Relaxed surfaces of ZnGa2O4 (Fd-3m)

Miller indices refer to the conventional cell with roughly a = 8.3 Å. A slab's termination, or an adsorbate's site, needn't be the most stable one. Unless it was free, the lattice is the bulk crystal's, which may come from another functional.

A (110) slab (16 Ga, 32 O and 8 Zn atoms), relaxed in r2SCAN:
56
Lattice="5.889 0 0 0 8.3283 0 0 0 25.9912" pbc="T T F"
O 4.417 0.307 6.897
Ga 4.417 1.991 7.337
O 4.417 3.881 7.275
Zn 4.417 7.323 8.282
O 0.041 6.094 8.596
O 2.903 6.094 8.596
O 3.032 2.244 8.666
O 5.802 2.244 8.666
Ga 3.08 4.263 8.68
Ga 5.753 4.263 8.68
Zn 1.472 1.242 8.911
O 1.472 4.218 9.782
Ga 1.472 6.286 9.837
O 4.417 4.019 10.056
O 4.417 0.108 10.182
Ga 4.417 2.063 10.17
O 1.472 8.204 10.173
Zn 1.472 3.129 11.492
O 0.152 6.317 11.484
O 2.792 6.317 11.484
Ga 2.961 8.269 11.522
Ga 5.872 8.269 11.522
O 3.058 1.952 11.57
O 5.775 1.952 11.57
Zn 4.417 5.247 11.602
O 1.472 8.199 12.833
O 4.417 0.062 12.882
Ga 1.472 6.202 12.922
Ga 4.417 2.037 13.07
O 1.472 4.226 13.109
O 4.417 4.035 13.158
Zn 1.472 1.083 14.389
O 0.114 6.116 14.421
O 2.831 6.116 14.421
O 3.097 2.153 14.507
O 5.737 2.153 14.507
Ga 0.017 4.105 14.469
Ga 2.928 4.105 14.469
Zn 4.417 7.293 14.499
O 4.417 4.04 15.818
O 1.472 4.272 15.809
Ga 1.472 6.227 15.821
O 1.472 8.183 15.935
O 4.417 0.054 16.209
Ga 4.417 2.122 16.154
Zn 4.417 5.406 17.081
Ga 0.136 0.099 17.312
Ga 2.809 0.099 17.312
O 0.087 6.409 17.325
O 2.857 6.409 17.325
O 2.986 1.93 17.395
O 5.848 1.93 17.395
Zn 1.472 3.158 17.709
Ga 1.472 6.155 18.654
O 1.472 8.045 18.716
O 1.472 4.471 19.095
